Relaxed structures from a DFT study of a Ga dangling bond (backed by three As) near the interface of HfO2 on GaAs(110)

They can include metastable forms and reference structures, such as a clean host or a free molecule. Learned potentials proposed many of the starting structures, and made any amorphous part.

A reaction's end (As48Ga48H5Hf39O78, charge +1), relaxed in r2SCAN:
218
Lattice="11.3358 0 0 0 12.0234 0 -0.0142 0.5917 27.5038" pbc="T T T"
Ga 8.289 2.428 0.118
As 1.239 0.109 0.296
As 6.867 4.411 0.289
As 7.271 0.184 0.374
Ga 2.814 2.05 0.428
As 1.314 4.043 0.421
Ga 8.777 10.223 0.51
Ga 8.515 6.163 0.616
As 7.304 8.296 0.645
Ga 2.638 10.152 0.56
As 1.286 8.076 0.714
Ga 2.626 6.028 0.788
As 9.816 2.189 2.211
Ga 0.027 0.234 2.401
Ga 5.706 0.194 2.401
As 4.25 2.161 2.436
Ga 5.659 4.188 2.439
As 4.27 10.217 2.383
Ga 11.316 4.106 2.457
As 4.304 6.209 2.507
Ga 5.685 8.236 2.528
As 9.942 6.147 2.562
As 9.978 10.249 2.592
Ga 11.271 8.19 2.707
Ga 8.507 2.178 4.329
As 1.416 0.221 4.437
As 7.085 0.178 4.413
As 1.443 4.167 4.423
As 7.069 4.158 4.439
Ga 2.842 10.241 4.433
Ga 2.889 2.178 4.479
Ga 2.851 6.19 4.504
Ga 8.471 6.16 4.515
As 7.093 8.195 4.508
Ga 8.487 10.211 4.531
As 1.458 8.206 4.574
Ga 5.67 0.181 6.423
As 9.92 2.189 6.352
Ga 0.013 4.186 6.417
As 4.242 10.214 6.443
Ga 0.007 0.195 6.469
As 4.26 2.177 6.492
Ga 5.671 4.176 6.469
As 4.269 6.188 6.498
As 9.923 6.187 6.477
Ga 0.004 8.196 6.55
Ga 5.659 8.209 6.496
As 9.936 10.205 6.503
Ga 8.503 2.19 8.372
As 1.448 4.195 8.394
As 7.108 12.191 8.392
As 1.399 0.187 8.498
Ga 2.831 2.172 8.492
As 7.081 4.185 8.463
Ga 2.856 6.197 8.514
Ga 8.495 6.194 8.476
As 1.438 8.189 8.523
As 7.083 8.21 8.485
Ga 2.823 10.218 8.464
Ga 8.532 10.192 8.52
As 9.967 2.21 10.342
Ga 0.052 4.207 10.379
Ga 5.664 12.198 10.364
As 4.23 2.162 10.496
Ga 5.618 4.183 10.455
As 4.254 6.214 10.533
As 9.922 6.18 10.46
Ga 0.043 8.149 10.543
Ga 5.636 8.242 10.471
As 4.192 10.225 10.479
As 9.987 10.166 10.519
Ga 0.01 12.214 10.553
As 7.269 12.193 12.22
Ga 8.486 2.285 12.259
As 1.514 4.176 12.338
As 7.023 4.2 12.443
Ga 8.375 6.222 12.366
As 7.016 8.237 12.467
Ga 8.559 10.129 12.507
Ga 2.729 10.216 12.505
Ga 2.899 2.14 12.596
As 1.451 8.121 12.573
As 1.36 12.238 12.642
Ga 2.961 6.149 12.662
Ga 5.658 12.114 13.937
As 10.008 2.338 14.207
Ga 11.312 4.497 14.153
As 9.668 6.247 14.408
Ga 11.173 8.202 14.415
As 4.147 10.236 14.418
Ga 5.686 4.17 14.527
Ga 5.641 8.257 14.521
As 4.332 2.077 14.578
Ga 11.12 12.229 14.624
As 9.786 10.198 14.682
As 4.293 6.192 14.761
H 8.951 2.393 15.289
O 1.154 5.049 15.428
O 6.481 11.688 15.594
H 6.588 8.488 15.741
O 7.024 4.14 15.951
O 0.41 8.024 16.308
O 0.088 0.729 16.508
Hf 4.38 11.941 16.62
Hf 8.333 5.626 16.725
Hf 1.571 6.262 16.813
O 8.669 7.911 17.205
O 9.075 3.836 17.3
Hf 10.25 9.079 17.319
O 6.536 6.318 17.429
Hf 7.25 11.633 17.372
O 3.092 1.2 17.475
O 5.866 1.213 17.464
O 2.74 10.764 17.476
Hf 10.398 2.345 17.627
Hf 6.935 2.883 17.611
O 3.244 7.503 17.627
O 8.54 1.329 17.672
O 2.897 4.93 17.7
O 5.389 10.529 17.791
O 8.993 10.674 17.811
O 5.103 3.799 17.858
O 0.247 5.544 18.045
Hf 4.642 5.958 18
Hf 1.303 12.205 18.052
O 1.089 2.48 18.196
Hf 3.217 3.037 18.371
Hf 3.711 9.31 18.467
O 8.727 5.968 18.736
O 0.079 10.437 18.672
Hf 7.437 7.59 18.914
O 10.642 7.953 19.044
O 10.815 0.954 19.125
O 5.289 7.783 19.232
O 7.268 11.818 19.481
Hf 10.556 5.946 19.632
Hf 9.338 11.707 19.597
O 7.17 3.237 19.652
O 10.427 3.479 19.671
O 2.163 9.073 19.856
O 7.709 9.295 19.877
O 1.932 0.684 19.985
O 4.348 2.153 20.039
O 2.262 3.758 20.044
O 4.91 5.247 19.983
O 4.198 10.389 20.213
Hf 0.726 2.423 20.425
Hf 0.175 9.169 20.359
Hf 6.281 10.497 20.611
O 7.265 6.835 20.817
Hf 8.789 3.401 20.922
Hf 5.536 3.468 20.949
O 8.941 1.264 20.98
O 0.684 6.392 21.038
O 10.146 10.615 21.084
Hf 3.499 0.593 21.227
O 9.42 5.292 21.225
Hf 5.274 6.824 21.242
Hf 2.287 5.171 21.546
O 3.301 7.08 21.458
O 5.437 12.121 21.59
O 10.056 8.044 21.671
Hf 3.132 9.175 21.731
O 5.302 8.849 21.873
O 0.173 1.289 22.085
O 0.914 3.7 22.111
O 7.225 4.344 22.111
O 4.114 4.269 22.243
O 1.15 8.933 22.23
O 7.543 10.861 22.321
O 2.914 1.858 22.598
Hf 8.192 6.269 22.564
O 3.078 11.068 22.571
O 5.954 2.322 22.706
Hf 9.207 9.584 22.723
Hf 9.68 0.906 22.865
O 9.329 2.999 22.861
Hf 0.22 7.252 23.039
O 5.884 6.514 23.169
O 7.758 8.273 23.331
O 1.795 5.895 23.372
Hf 6.282 12.271 23.373
O 10.008 6.063 23.606
Hf 0.966 2.422 23.738
O 10.038 11.147 23.8
Hf 5.823 8.664 23.901
O 3.553 8.841 23.943
Hf 4.236 3.039 23.956
Hf 7.59 3.188 23.984
O 7.914 1.14 24.071
O 10.27 8.605 24.167
O 5.578 10.615 24.319
O 4.628 0.956 24.507
O 7.827 5.319 24.471
O 10.733 1.453 24.614
Hf 3.437 11.389 24.552
O 1.737 12.437 24.674
O 2.444 3.212 24.847
O 4.019 5.049 24.771
O 0.201 4.223 24.879
O 5.93 3.533 25.026
Hf 5.829 5.696 25.165
O 0.899 7.275 25.162
Hf 2.049 5.256 25.273
O 0.975 9.872 25.33
Hf 9.836 5.092 25.353
Hf 11.32 11.672 25.383
O 5.7 7.63 25.554
Hf 2.574 8.544 25.659
O 8.834 3.379 25.802
Hf 10.754 8.556 26.059
O 3.433 10.322 26.317
O 3.125 6.772 26.421
O 9.744 6.778 26.557
O 10.013 10.414 26.594
H 6.334 12.55 26.707
H 3.892 2.601 26.813
H 6.419 8.898 26.931

A reaction's end (As48Ga48H5Hf39O78, charge +1), relaxed in r2SCAN:
218
Lattice="11.3358 0 0 0 12.0234 0 -0.0142 0.5917 27.5038" pbc="T T T"
Ga 8.205 2.275 0.081
As 6.896 4.375 0.286
As 1.063 11.866 0.327
As 1.347 4.087 0.469
Ga 8.704 10.358 0.465
Ga 3.214 2.588 0.593
Ga 8.516 6.15 0.628
As 7.35 8.307 0.644
Ga 2.714 10.065 0.58
As 1.28 8.07 0.714
Ga 2.663 6.08 0.803
Ga 5.917 0.168 2.199
As 9.817 2.218 2.197
As 4.334 10.26 2.38
Ga 11.31 0.274 2.494
Ga 11.328 4.108 2.519
Ga 5.753 4.245 2.468
As 4.343 6.232 2.519
Ga 5.732 8.256 2.512
As 4.431 2.148 2.57
As 9.964 6.155 2.566
As 9.963 10.258 2.553
Ga 11.271 8.213 2.714
Ga 8.538 2.178 4.328
As 1.457 0.231 4.448
As 7.106 0.183 4.367
As 1.484 4.189 4.447
Ga 2.887 10.25 4.418
Ga 2.912 2.196 4.517
As 7.13 4.184 4.474
Ga 2.883 6.218 4.51
Ga 8.512 6.19 4.533
As 7.123 8.215 4.51
Ga 8.518 10.232 4.525
As 1.482 8.228 4.566
Ga 5.705 0.187 6.391
As 9.946 2.199 6.356
Ga 0.039 4.196 6.434
As 4.269 10.225 6.439
Ga 0.034 0.208 6.48
As 4.296 2.184 6.511
Ga 5.697 4.193 6.477
As 4.296 6.204 6.506
As 9.962 6.207 6.49
Ga 5.691 8.223 6.495
As 9.966 10.217 6.5
Ga 0.04 8.216 6.554
Ga 8.525 2.198 8.373
As 1.474 4.203 8.405
As 7.13 12.199 8.377
As 1.425 0.195 8.505
Ga 2.856 2.18 8.504
As 7.106 4.197 8.47
Ga 2.88 6.208 8.521
Ga 8.521 6.206 8.48
As 1.465 8.201 8.529
As 7.108 8.221 8.487
Ga 2.85 10.229 8.463
Ga 8.557 10.204 8.515
As 9.985 2.216 10.345
Ga 0.07 4.212 10.384
Ga 5.686 12.204 10.355
As 4.253 2.167 10.503
Ga 5.639 4.191 10.458
As 4.274 6.221 10.54
As 9.941 6.187 10.466
Ga 0.061 8.156 10.544
Ga 5.657 8.248 10.472
As 4.214 10.232 10.479
As 10.005 10.173 10.519
Ga 0.027 12.22 10.555
As 7.284 12.196 12.218
Ga 8.501 2.288 12.261
As 1.53 4.18 12.341
As 7.039 4.203 12.446
Ga 8.39 6.225 12.37
As 7.032 8.241 12.47
Ga 8.572 10.133 12.505
Ga 2.742 10.219 12.5
Ga 2.911 2.141 12.597
As 1.464 8.124 12.575
As 1.372 12.24 12.644
Ga 2.975 6.153 12.669
Ga 5.668 12.115 13.933
As 10.021 2.341 14.21
Ga 11.324 4.499 14.153
As 9.675 6.245 14.414
Ga 11.179 8.201 14.413
As 4.157 10.237 14.413
Ga 5.693 4.169 14.523
Ga 5.654 8.259 14.523
As 4.341 2.076 14.576
Ga 11.125 12.229 14.624
As 9.794 10.197 14.68
As 4.309 6.193 14.766
H 8.966 2.395 15.295
O 1.172 5.06 15.42
O 6.486 11.69 15.59
H 6.598 8.495 15.744
O 7.021 4.134 15.95
O 0.405 8.024 16.31
O 0.077 0.726 16.51
Hf 4.367 11.941 16.615
Hf 8.326 5.622 16.728
Hf 1.556 6.263 16.821
O 8.659 7.901 17.206
O 9.059 3.827 17.309
Hf 10.238 9.072 17.316
O 6.526 6.31 17.426
Hf 7.231 11.622 17.374
O 3.078 1.199 17.469
O 5.852 1.204 17.465
O 2.727 10.761 17.47
Hf 10.387 2.34 17.633
Hf 6.921 2.876 17.609
O 3.229 7.502 17.622
O 8.531 1.317 17.685
O 2.879 4.929 17.711
O 5.088 3.791 17.848
O 5.373 10.523 17.781
O 8.972 10.659 17.809
O 0.217 5.531 18.031
Hf 4.629 5.954 17.993
Hf 1.293 12.201 18.052
O 1.078 2.475 18.198
Hf 3.202 3.032 18.374
Hf 3.697 9.307 18.465
O 8.71 5.963 18.739
O 0.061 10.433 18.666
Hf 7.419 7.584 18.915
O 10.636 7.943 19.039
O 10.808 0.949 19.128
O 5.27 7.774 19.226
O 7.25 11.806 19.485
O 7.15 3.229 19.649
Hf 10.541 5.936 19.629
Hf 9.324 11.704 19.583
O 10.417 3.474 19.674
O 2.146 9.071 19.852
O 7.688 9.282 19.89
O 1.92 0.676 19.986
O 4.331 2.143 20.041
O 2.244 3.749 20.049
O 4.896 5.236 19.976
O 4.181 10.39 20.213
Hf 0.712 2.412 20.433
Hf 0.157 9.164 20.354
Hf 6.265 10.492 20.625
O 7.24 6.821 20.813
Hf 8.771 3.398 20.915
Hf 5.52 3.46 20.948
O 8.927 1.261 20.965
O 0.662 6.378 21.038
O 10.119 10.603 21.07
Hf 3.483 0.583 21.233
O 9.4 5.286 21.219
Hf 5.249 6.812 21.239
O 3.276 7.069 21.447
Hf 2.264 5.161 21.546
O 5.416 12.11 21.611
O 10.035 8.029 21.663
Hf 3.112 9.167 21.728
O 5.278 8.837 21.865
O 0.161 1.276 22.089
O 0.898 3.688 22.126
O 7.206 4.335 22.107
O 4.093 4.266 22.237
O 1.127 8.921 22.225
O 7.513 10.846 22.333
O 2.885 1.849 22.601
Hf 8.169 6.257 22.557
O 3.045 11.058 22.577
O 5.924 2.314 22.706
Hf 9.174 9.566 22.706
Hf 9.655 0.904 22.848
O 9.312 2.996 22.851
Hf 0.194 7.241 23.037
O 5.853 6.505 23.167
O 7.732 8.256 23.322
O 1.771 5.885 23.374
Hf 6.253 12.265 23.399
O 9.989 6.043 23.6
Hf 0.951 2.401 23.752
O 10.006 11.131 23.765
Hf 4.215 3.04 23.945
Hf 5.799 8.653 23.896
O 3.53 8.802 23.925
O 7.903 1.135 24.043
Hf 7.572 3.178 23.984
O 10.237 8.591 24.166
O 5.525 10.601 24.305
O 4.588 0.959 24.506
O 7.798 5.321 24.465
O 10.708 1.434 24.609
Hf 3.411 11.391 24.555
O 1.711 12.436 24.708
O 3.993 5.048 24.764
O 2.43 3.195 24.87
O 0.182 4.217 24.921
O 5.906 3.537 25.013
Hf 5.807 5.692 25.165
O 0.878 7.259 25.164
Hf 9.796 5.078 25.348
Hf 2.027 5.248 25.271
O 0.956 9.847 25.306
Hf 11.269 11.623 25.337
O 5.683 7.627 25.553
Hf 2.553 8.526 25.637
O 8.799 3.365 25.775
Hf 10.725 8.543 26.058
O 3.418 10.298 26.306
O 3.113 6.765 26.422
O 9.751 6.748 26.566
O 9.996 10.4 26.576
H 4.027 2.834 26.831
H 6.429 8.86 26.956
As 7.052 0.701 27.488
H 1.941 1.632 27.484

A reaction's end (As48Ga48H5Hf39O78, charge +1), relaxed in r2SCAN:
218
Lattice="11.3358 0 0 0 12.0234 0 -0.0142 0.5917 27.5038" pbc="T T T"
Ga 8.21 2.275 0.099
As 1.133 0.035 0.231
As 6.896 4.374 0.281
As 1.24 4.069 0.367
Ga 2.658 10.146 0.546
Ga 8.705 10.364 0.468
Ga 8.508 6.156 0.617
As 7.342 8.315 0.64
As 1.289 8.065 0.703
Ga 2.64 6.012 0.771
H 3.455 2.361 1.597
Ga 5.894 0.151 2.179
As 9.802 2.195 2.197
Ga 0.009 0.275 2.405
As 4.298 10.266 2.354
Ga 11.31 4.078 2.481
Ga 5.765 4.278 2.462
As 4.316 6.225 2.495
Ga 5.698 8.262 2.483
As 9.982 10.267 2.539
As 9.966 6.148 2.551
As 4.501 2.179 2.665
Ga 11.27 8.209 2.694
Ga 8.528 2.175 4.326
As 1.448 0.236 4.414
As 7.092 0.184 4.353
As 1.48 4.178 4.415
Ga 2.878 10.257 4.407
As 7.135 4.194 4.471
Ga 2.871 6.213 4.497
Ga 8.514 6.199 4.521
As 7.11 8.219 4.481
Ga 8.518 10.237 4.5
Ga 2.915 2.189 4.559
As 1.477 8.229 4.552
As 9.942 2.199 6.349
Ga 5.702 0.182 6.387
Ga 0.035 4.197 6.409
As 4.263 10.224 6.429
Ga 0.031 0.207 6.454
As 4.301 2.186 6.539
Ga 5.698 4.199 6.473
As 4.291 6.205 6.491
As 9.961 6.212 6.48
Ga 0.038 8.22 6.542
Ga 5.689 8.225 6.477
As 9.958 10.218 6.486
Ga 8.524 2.199 8.368
As 1.468 4.205 8.39
As 7.129 12.199 8.373
As 1.419 0.195 8.489
Ga 2.849 2.182 8.515
As 7.106 4.199 8.467
Ga 2.877 6.209 8.509
Ga 8.521 6.208 8.473
As 1.462 8.203 8.52
As 7.105 8.221 8.474
Ga 2.848 10.23 8.455
Ga 8.556 10.203 8.506
As 9.984 2.217 10.342
Ga 0.068 4.215 10.375
Ga 5.684 12.204 10.35
As 4.251 2.168 10.51
Ga 5.637 4.192 10.456
As 4.271 6.221 10.532
As 9.94 6.189 10.462
Ga 0.061 8.157 10.538
Ga 5.655 8.248 10.461
As 4.212 10.232 10.473
As 10.003 10.172 10.513
Ga 0.026 12.22 10.544
As 7.283 12.197 12.214
Ga 8.501 2.288 12.259
As 1.526 4.181 12.337
As 7.037 4.203 12.447
Ga 8.389 6.225 12.367
As 7.029 8.241 12.463
Ga 8.571 10.133 12.5
Ga 2.743 10.22 12.497
Ga 2.908 2.142 12.6
As 1.463 8.125 12.573
As 1.37 12.24 12.639
Ga 2.975 6.154 12.662
Ga 5.67 12.117 13.931
As 10.02 2.339 14.212
Ga 11.322 4.5 14.152
As 9.672 6.245 14.415
Ga 11.18 8.2 14.413
As 4.159 10.239 14.412
Ga 5.692 4.169 14.527
Ga 5.654 8.258 14.518
As 4.34 2.076 14.58
Ga 11.126 12.227 14.622
As 9.793 10.195 14.68
As 4.305 6.193 14.764
H 8.962 2.391 15.295
O 1.165 5.055 15.425
O 6.49 11.698 15.59
H 6.601 8.491 15.738
O 7.019 4.132 15.959
O 0.407 8.023 16.313
O 0.08 0.725 16.514
Hf 4.368 11.945 16.611
Hf 8.325 5.619 16.731
Hf 1.559 6.261 16.822
O 8.66 7.9 17.212
O 9.06 3.825 17.313
Hf 10.239 9.071 17.317
O 6.527 6.308 17.436
Hf 7.229 11.62 17.375
O 3.083 1.201 17.476
O 5.855 1.206 17.471
O 2.728 10.765 17.472
Hf 10.39 2.338 17.631
Hf 6.924 2.876 17.621
O 3.235 7.501 17.63
O 8.535 1.314 17.698
O 2.884 4.928 17.711
O 5.374 10.522 17.771
O 8.968 10.655 17.812
O 5.093 3.795 17.863
O 0.225 5.535 18.04
Hf 4.631 5.955 18.005
Hf 1.296 12.205 18.056
O 1.08 2.477 18.2
Hf 3.21 3.033 18.378
Hf 3.701 9.312 18.463
O 8.714 5.959 18.744
O 0.058 10.438 18.669
Hf 7.426 7.58 18.924
O 10.638 7.945 19.043
O 10.814 0.953 19.133
O 5.278 7.769 19.234
O 7.25 11.802 19.489
Hf 10.544 5.936 19.635
Hf 9.327 11.706 19.581
O 7.146 3.233 19.664
O 10.42 3.48 19.68
O 2.148 9.079 19.851
O 7.689 9.277 19.903
O 1.929 0.684 19.993
O 2.249 3.749 20.048
O 4.875 5.234 20.001
O 4.336 2.147 20.058
O 4.196 10.383 20.21
Hf 0.713 2.419 20.43
Hf 0.157 9.17 20.356
Hf 6.272 10.494 20.636
O 7.246 6.812 20.823
Hf 8.772 3.397 20.922
O 8.929 1.261 20.965
Hf 5.519 3.465 20.974
O 0.666 6.369 21.042
O 10.119 10.608 21.075
Hf 3.485 0.597 21.249
O 9.4 5.286 21.23
Hf 5.258 6.824 21.243
Hf 2.282 5.163 21.54
O 3.282 7.073 21.451
O 5.414 12.108 21.626
O 10.04 8.03 21.664
Hf 3.114 9.168 21.724
O 5.28 8.839 21.878
O 0.164 1.281 22.089
O 0.926 3.683 22.131
O 7.208 4.327 22.126
O 1.131 8.917 22.222
O 4.083 4.243 22.27
O 7.522 10.852 22.339
O 2.887 1.856 22.637
Hf 8.171 6.249 22.576
O 3.041 11.059 22.559
O 5.912 2.312 22.732
Hf 9.178 9.564 22.713
Hf 9.658 0.895 22.847
O 9.315 2.99 22.853
Hf 0.194 7.238 23.033
O 5.844 6.493 23.176
O 7.731 8.252 23.328
O 1.79 5.889 23.367
Hf 6.261 12.259 23.413
O 9.992 6.037 23.614
Hf 0.953 2.389 23.75
O 10.005 11.13 23.774
Hf 5.798 8.641 23.91
O 3.525 8.835 23.938
O 7.911 1.134 24.049
Hf 4.222 3.008 23.975
Hf 7.589 3.177 24.004
O 10.246 8.588 24.161
O 5.541 10.59 24.311
O 4.589 0.936 24.515
O 7.8 5.318 24.488
Hf 3.414 11.361 24.543
O 10.716 1.434 24.6
O 1.711 12.407 24.671
O 3.97 4.988 24.795
O 0.211 4.197 24.864
O 2.426 3.085 25.042
O 5.911 3.519 25.03
Hf 5.797 5.673 25.176
O 0.878 7.252 25.155
Hf 2.013 5.289 25.27
O 0.949 9.845 25.309
Hf 9.832 5.068 25.367
Hf 11.274 11.627 25.358
O 5.671 7.605 25.559
Hf 2.543 8.54 25.655
O 8.822 3.365 25.783
Hf 10.716 8.547 26.064
O 3.414 10.306 26.305
O 3.115 6.765 26.4
O 9.727 6.767 26.549
O 9.987 10.396 26.572
H 6.437 8.883 26.94
H 4.003 2.482 27.012
Ga 2.458 2.593 27.167
As 7.051 0.703 27.477

A reaction's end (As48Ga48H5Hf39O78, charge +1), relaxed in r2SCAN:
218
Lattice="11.3358 0 0 0 12.0234 0 -0.0142 0.5917 27.5038" pbc="T T T"
Ga 8.217 2.271 0.094
As 1.218 0.055 0.328
As 6.891 4.366 0.272
As 1.24 4.111 0.446
Ga 8.701 10.36 0.465
Ga 8.497 6.157 0.607
As 7.332 8.314 0.633
Ga 2.686 10.125 0.585
As 1.278 8.087 0.718
Ga 2.63 6.055 0.812
Ga 2.473 2.073 0.86
Ga 5.866 0.149 2.183
As 9.797 2.182 2.206
As 4.325 2.123 2.428
Ga 5.672 4.216 2.405
As 4.312 10.236 2.385
Ga 11.307 0.222 2.454
Ga 11.248 4.114 2.525
As 4.31 6.22 2.515
Ga 5.711 8.24 2.502
As 9.916 6.165 2.565
As 9.939 10.239 2.555
Ga 11.256 8.203 2.709
Ga 8.502 2.161 4.321
As 1.423 0.212 4.442
As 7.064 0.178 4.351
As 7.065 4.15 4.425
As 1.454 4.167 4.426
Ga 2.864 10.24 4.421
Ga 2.895 2.169 4.476
Ga 2.851 6.199 4.509
Ga 8.454 6.164 4.521
As 7.09 8.202 4.506
Ga 8.482 10.226 4.516
As 1.459 8.214 4.565
As 9.917 2.187 6.347
Ga 5.679 0.176 6.383
Ga 0.015 4.181 6.421
As 4.244 10.214 6.441
Ga 0.006 0.196 6.474
As 4.269 2.174 6.483
Ga 5.673 4.18 6.457
As 4.271 6.19 6.499
As 9.925 6.185 6.471
Ga 0.003 8.199 6.542
Ga 5.662 8.213 6.493
As 9.934 10.207 6.491
Ga 8.505 2.189 8.367
As 1.45 4.194 8.395
As 7.108 12.191 8.369
As 1.4 0.186 8.498
Ga 2.832 2.171 8.484
As 7.083 4.185 8.455
Ga 2.857 6.198 8.513
Ga 8.5 6.193 8.472
As 1.437 8.19 8.517
As 7.088 8.209 8.48
Ga 2.823 10.218 8.46
Ga 8.534 10.194 8.511
As 9.967 2.209 10.34
Ga 5.667 12.195 10.347
Ga 0.053 4.204 10.379
Ga 5.621 4.183 10.448
As 4.234 2.16 10.487
As 4.256 6.214 10.531
As 9.925 6.179 10.458
Ga 0.044 8.149 10.539
Ga 5.64 8.241 10.467
As 4.195 10.223 10.474
As 9.989 10.166 10.514
Ga 0.011 12.214 10.553
As 7.27 12.19 12.209
Ga 8.487 2.282 12.258
As 1.516 4.174 12.338
As 7.024 4.199 12.439
Ga 8.378 6.22 12.364
As 7.019 8.235 12.465
Ga 8.561 10.128 12.503
Ga 2.732 10.215 12.501
Ga 2.902 2.137 12.589
As 1.453 8.12 12.57
As 1.362 12.236 12.641
Ga 2.963 6.147 12.66
Ga 5.664 12.109 13.932
As 10.008 2.335 14.207
Ga 11.314 4.493 14.153
As 9.669 6.244 14.408
Ga 11.175 8.199 14.413
As 4.15 10.234 14.415
Ga 5.689 4.167 14.524
Ga 5.644 8.254 14.518
As 4.337 2.072 14.571
Ga 11.121 12.227 14.626
As 9.788 10.195 14.681
As 4.296 6.19 14.759
H 8.954 2.388 15.292
O 1.156 5.047 15.428
O 6.489 11.688 15.589
H 6.593 8.485 15.737
O 7.027 4.136 15.949
O 0.41 8.022 16.309
O 0.087 0.729 16.512
Hf 4.378 11.941 16.614
Hf 8.334 5.623 16.727
Hf 1.572 6.261 16.813
O 8.67 7.904 17.207
O 9.074 3.83 17.303
Hf 10.249 9.075 17.319
O 6.538 6.314 17.427
Hf 7.244 11.624 17.373
O 3.093 1.201 17.472
O 5.867 1.207 17.462
O 2.739 10.764 17.476
Hf 10.402 2.342 17.634
Hf 6.937 2.877 17.607
O 3.245 7.503 17.626
O 8.544 1.32 17.685
O 2.899 4.927 17.7
O 5.386 10.524 17.779
O 8.987 10.665 17.81
O 5.106 3.792 17.856
O 0.248 5.543 18.046
Hf 4.644 5.957 17.997
Hf 1.305 12.205 18.055
O 1.092 2.478 18.201
Hf 3.217 3.035 18.373
Hf 3.713 9.31 18.466
O 8.726 5.963 18.739
O 0.073 10.437 18.672
Hf 7.435 7.585 18.919
O 10.64 7.95 19.048
O 10.822 0.953 19.133
O 5.289 7.778 19.231
O 7.264 11.81 19.486
O 7.175 3.232 19.649
Hf 10.556 5.943 19.633
Hf 9.338 11.707 19.589
O 10.436 3.48 19.678
O 2.16 9.076 19.856
O 7.706 9.287 19.886
O 1.939 0.684 19.987
O 4.35 2.148 20.04
O 2.262 3.759 20.047
O 4.92 5.244 19.974
O 4.203 10.386 20.213
Hf 0.732 2.421 20.437
Hf 0.17 9.169 20.361
Hf 6.284 10.493 20.628
O 7.262 6.831 20.821
Hf 8.792 3.403 20.921
Hf 5.544 3.466 20.939
O 8.948 1.265 20.973
O 0.677 6.387 21.046
O 10.137 10.612 21.081
Hf 3.503 0.591 21.233
O 9.42 5.293 21.226
Hf 5.27 6.815 21.245
Hf 2.277 5.171 21.546
O 3.296 7.075 21.452
O 5.434 12.109 21.612
O 10.047 8.038 21.679
Hf 3.127 9.171 21.728
O 5.293 8.84 21.877
O 0.187 1.288 22.096
O 0.928 3.695 22.134
O 7.228 4.341 22.111
O 4.117 4.28 22.23
O 1.143 8.927 22.229
O 7.537 10.851 22.336
O 2.905 1.869 22.593
Hf 8.193 6.265 22.566
O 3.057 11.065 22.562
O 5.946 2.319 22.697
Hf 9.199 9.579 22.724
Hf 9.685 0.911 22.856
O 9.335 3.001 22.856
Hf 0.211 7.251 23.051
O 5.882 6.508 23.17
O 7.752 8.267 23.34
O 1.8 5.897 23.381
Hf 6.275 12.269 23.399
O 10.012 6.046 23.612
Hf 0.988 2.405 23.764
O 10.046 11.145 23.786
Hf 4.239 3.044 23.92
Hf 5.817 8.654 23.903
O 3.533 8.843 23.946
O 7.925 1.14 24.044
Hf 7.6 3.183 23.99
O 10.258 8.602 24.176
O 5.553 10.602 24.311
O 4.597 0.948 24.478
O 7.825 5.322 24.474
Hf 3.431 11.361 24.545
O 10.737 1.45 24.616
O 1.736 12.426 24.684
O 4.017 5.045 24.766
O 2.479 3.174 24.915
O 0.219 4.209 24.898
O 5.922 3.527 25.01
Hf 5.832 5.69 25.167
O 0.885 7.268 25.171
Hf 2.053 5.248 25.269
O 0.967 9.861 25.329
Hf 9.836 5.075 25.362
Hf 11.3 11.654 25.367
O 5.669 7.62 25.555
Hf 2.559 8.531 25.663
O 8.825 3.371 25.785
Hf 10.733 8.562 26.073
O 3.419 10.308 26.322
O 3.099 6.751 26.435
H 3.974 2.099 26.601
O 9.745 6.765 26.561
O 10.018 10.429 26.593
H 4.546 2.473 26.907
H 6.405 8.885 26.95
As 7.052 0.698 27.485
